Relaxed structures: R-3m RbLaO2(0001) on P63/mmc InGaO3(0001)

6 cells of RbLaO2(0001) on 8 of InGaO3(0001), with [1-100] along [11-20]; the film is strained by +3.0% and +3.0% in the plane and −2.2% along its normal. The learned potential PET-MAD placed the film on the substrate, for up to three pairs of terminations. DFT then relaxed up to 6 Å on each side of the interface, with the rest of the substrate held and the rest of the film rigid, and the same atoms of each slab alone.

The interface (24 Ga, 24 In, 18 La, 108 O and 18 Rb atoms), relaxed in r2SCAN+rVV10:
192
Lattice="-6.643 0 0 0 -11.5061 0 0 0 53.76" pbc="T T F"
O -5.379 -8.862 6.825
O -0.396 -5.986 6.825
O -2.057 -3.109 6.825
O -3.718 -0.233 6.825
Ga -4.609 -10.335 7.526
Ga -6.27 -7.459 7.526
Ga -1.288 -4.582 7.526
Ga -2.949 -1.706 7.526
O -4.939 -10.522 9.308
O -6.6 -7.645 9.308
O -1.617 -4.769 9.308
O -3.278 -1.892 9.308
O -1.703 -10.571 9.39
O -3.364 -7.694 9.39
O -5.024 -4.818 9.39
O -0.042 -1.941 9.39
In -1.703 -8.653 10.346
In -3.364 -5.777 10.346
In -5.025 -2.9 10.346
In -0.043 -0.024 10.346
In -3.291 -11.488 10.502
In -4.952 -8.611 10.502
In -6.613 -5.734 10.502
In -1.631 -2.858 10.502
O -6.633 -9.581 11.433
O -1.651 -6.705 11.433
O -3.312 -3.828 11.433
O -4.972 -0.952 11.433
O -3.333 -9.593 11.509
O -4.993 -6.716 11.509
O -0.011 -3.84 11.509
O -1.672 -0.963 11.509
Ga -3.322 -9.588 13.426
Ga 0 -9.588 13.426
O -4.982 -8.63 13.426
O -1.661 -8.63 13.426
Ga -4.982 -6.712 13.426
Ga -1.661 -6.712 13.426
O -3.322 -5.753 13.426
O 0 -5.753 13.426
Ga -3.322 -3.835 13.426
Ga 0 -3.835 13.426
O -4.982 -2.877 13.426
O -1.661 -2.877 13.426
Ga -4.982 -0.959 13.426
Ga -1.661 -0.959 13.426
O -3.322 0 13.426
O 0 0 13.426
O -3.322 -9.588 15.382
O 0 -9.588 15.382
O -4.982 -6.712 15.382
O -1.661 -6.712 15.382
O -3.322 -3.835 15.382
O 0 -3.835 15.382
O -4.982 -0.959 15.382
O -1.661 -0.959 15.382
In -4.982 -8.63 16.433
In -1.661 -8.63 16.433
In -3.322 -5.753 16.433
In 0 -5.753 16.433
In -4.982 -2.877 16.433
In -1.661 -2.877 16.433
In -3.322 0 16.433
In 0 0 16.433
O -4.982 -10.547 17.485
O -1.661 -10.547 17.485
O -3.322 -7.671 17.485
O 0 -7.671 17.485
O -4.982 -4.794 17.485
O -1.661 -4.794 17.485
O -3.322 -1.918 17.485
O 0 -1.918 17.485
Ga -4.982 -10.547 19.44
Ga -1.661 -10.547 19.44
O -4.982 -8.63 19.44
O -1.661 -8.63 19.44
Ga -3.322 -7.671 19.44
Ga 0 -7.671 19.44
O -3.322 -5.753 19.44
O 0 -5.753 19.44
Ga -4.982 -4.794 19.44
Ga -1.661 -4.794 19.44
O -4.982 -2.877 19.44
O -1.661 -2.877 19.44
Ga -3.322 -1.918 19.44
Ga 0 -1.918 19.44
O -3.322 0 19.44
O 0 0 19.44
O -1.711 -10.589 21.371
O -3.374 -7.712 21.373
O -5.028 -4.841 21.375
O -0.044 -1.966 21.374
O -4.925 -10.507 21.465
O -6.585 -7.629 21.466
O -1.612 -4.752 21.467
O -3.274 -1.878 21.467
In -0.022 -11.481 22.259
In -1.684 -8.599 22.262
In -3.348 -5.724 22.284
In -5.008 -2.856 22.288
In -4.978 -8.688 22.605
In 0 -5.807 22.603
In -1.659 -2.932 22.609
In -3.311 -0.059 22.61
O -0.186 -9.544 23.528
O -1.844 -6.67 23.528
O -3.507 -3.772 23.548
O -5.167 -0.899 23.539
O -1.36 -1.126 23.649
O -3.015 -9.761 23.664
O -4.667 -6.906 23.679
O -6.331 -4.029 23.672
Ga -1.508 -9.729 24.97
Ga -3.165 -6.871 24.99
Ga -4.811 -3.97 25.034
Ga -6.478 -1.081 24.982
O -0.659 -11.141 25.834
O -2.223 -8.234 25.84
O -3.86 -5.359 25.825
O -5.675 -2.516 25.828
Rb -1.715 -5.87 28.086
Rb -1.04 -9.632 28.338
Rb -0.813 -1.965 28.264
O -6.585 -7.758 30.201
O -6.573 -3.893 30.186
O -6.539 -0.075 30.207
O -3.01 -1.996 30.339
O -3.031 -9.658 30.368
O -3.081 -5.84 30.357
La -5.312 -9.666 31.236
La -5.361 -5.83 31.156
La -5.302 -1.995 31.246
La -2.025 -7.745 31.429
La -2.016 -3.907 31.394
La -2.005 -0.084 31.403
O -4.301 -7.755 32.464
O -0.859 -5.824 32.538
O -4.293 -3.896 32.451
O -4.278 -0.086 32.468
O -0.848 -9.672 32.558
O -0.847 -1.994 32.55
Rb -3.117 -9.666 34.495
Rb -6.438 -7.748 34.495
Rb -3.117 -5.83 34.495
Rb -6.438 -3.913 34.495
Rb -3.117 -1.995 34.495
Rb -6.438 -0.077 34.495
O -5.33 -9.666 36.526
O -2.009 -7.748 36.526
O -5.33 -5.83 36.526
O -2.009 -3.913 36.526
O -5.33 -1.995 36.526
O -2.009 -0.077 36.526
La -0.902 -9.665 37.667
La -4.224 -7.748 37.667
La -0.902 -5.83 37.667
La -4.224 -3.913 37.667
La -0.902 -1.995 37.667
La -4.224 -0.077 37.667
O -3.118 -9.667 38.809
O -6.439 -7.749 38.809
O -3.118 -5.831 38.809
O -6.439 -3.914 38.809
O -3.118 -1.996 38.809
O -6.439 -0.078 38.809
Rb -5.331 -9.666 40.84
Rb -2.01 -7.748 40.84
Rb -5.331 -5.83 40.84
Rb -2.01 -3.913 40.84
Rb -5.331 -1.995 40.84
Rb -2.01 -0.077 40.84
O -0.951 -9.666 42.804
O -0.951 -5.831 42.804
O -0.951 -1.995 42.804
O -4.144 -7.749 42.879
O -4.144 -3.914 42.879
O -4.144 -0.079 42.879
La -6.42 -7.744 43.902
La -6.42 -3.908 43.902
La -6.42 -0.073 43.902
La -3.127 -9.661 44.104
La -3.127 -5.826 44.104
La -3.127 -1.991 44.104
O -5.399 -9.665 45.008
O -5.399 -5.83 45.008
O -5.399 -1.995 45.008
O -1.872 -7.747 45.206
O -1.872 -3.912 45.206
O -1.872 -0.077 45.206
Rb -0.697 -9.662 46.937
Rb -0.697 -5.827 46.937
Rb -0.697 -1.991 46.937

The strained slab of R-3m RbLaO2(0001) alone (18 La, 36 O and 18 Rb atoms), relaxed in r2SCAN+rVV10:
72
Lattice="-6.643 0 0 0 -11.5061 0 0 0 32" pbc="T T F"
Rb -1.076 -9.675 6.777
Rb -1.079 -5.84 6.777
Rb -1.078 -2.006 6.777
O -6.584 -7.757 8.42
O -6.584 -3.924 8.42
O -6.585 -0.087 8.419
O -3.018 -9.674 8.641
O -3.018 -5.839 8.641
O -3.018 -2.004 8.641
La -5.298 -9.673 9.549
La -5.299 -5.838 9.548
La -5.298 -2.002 9.548
La -2.01 -7.756 9.765
La -2.01 -3.921 9.766
La -2.009 -0.086 9.764
O -0.822 -9.675 10.842
O -4.297 -7.758 10.755
O -0.823 -5.839 10.842
O -4.297 -3.921 10.755
O -0.822 -2.004 10.842
O -4.297 -0.086 10.754
Rb -3.101 -9.675 12.827
Rb -6.423 -7.758 12.827
Rb -3.101 -5.84 12.827
Rb -6.423 -3.922 12.827
Rb -3.101 -2.005 12.827
Rb -6.423 -0.087 12.827
O -5.315 -9.675 14.859
O -1.994 -7.758 14.859
O -5.315 -5.84 14.859
O -1.994 -3.922 14.859
O -5.315 -2.005 14.859
O -1.994 -0.087 14.859
La -0.887 -9.675 15.999
La -4.209 -7.757 15.999
La -0.887 -5.84 15.999
La -4.209 -3.922 15.999
La -0.887 -2.004 15.999
La -4.209 -0.087 15.999
O -3.102 -9.676 17.142
O -6.424 -7.759 17.142
O -3.102 -5.841 17.142
O -6.424 -3.923 17.142
O -3.102 -2.006 17.142
O -6.424 -0.088 17.142
Rb -5.316 -9.675 19.173
Rb -1.994 -7.758 19.173
Rb -5.316 -5.84 19.173
Rb -1.994 -3.922 19.173
Rb -5.316 -2.005 19.173
Rb -1.994 -0.087 19.173
O -0.936 -9.675 21.136
O -0.936 -5.84 21.136
O -0.936 -2.005 21.136
O -4.128 -7.759 21.211
O -4.128 -3.924 21.211
O -4.128 -0.088 21.211
La -6.404 -7.753 22.235
La -6.404 -3.918 22.235
La -6.404 -0.082 22.235
La -3.112 -9.671 22.437
La -3.112 -5.836 22.437
La -3.112 -2 22.437
O -5.383 -9.675 23.341
O -5.383 -5.84 23.341
O -5.383 -2.004 23.341
O -1.856 -7.757 23.538
O -1.856 -3.922 23.538
O -1.856 -0.086 23.538
Rb -0.681 -9.672 25.269
Rb -0.681 -5.837 25.269
Rb -0.681 -2.001 25.269
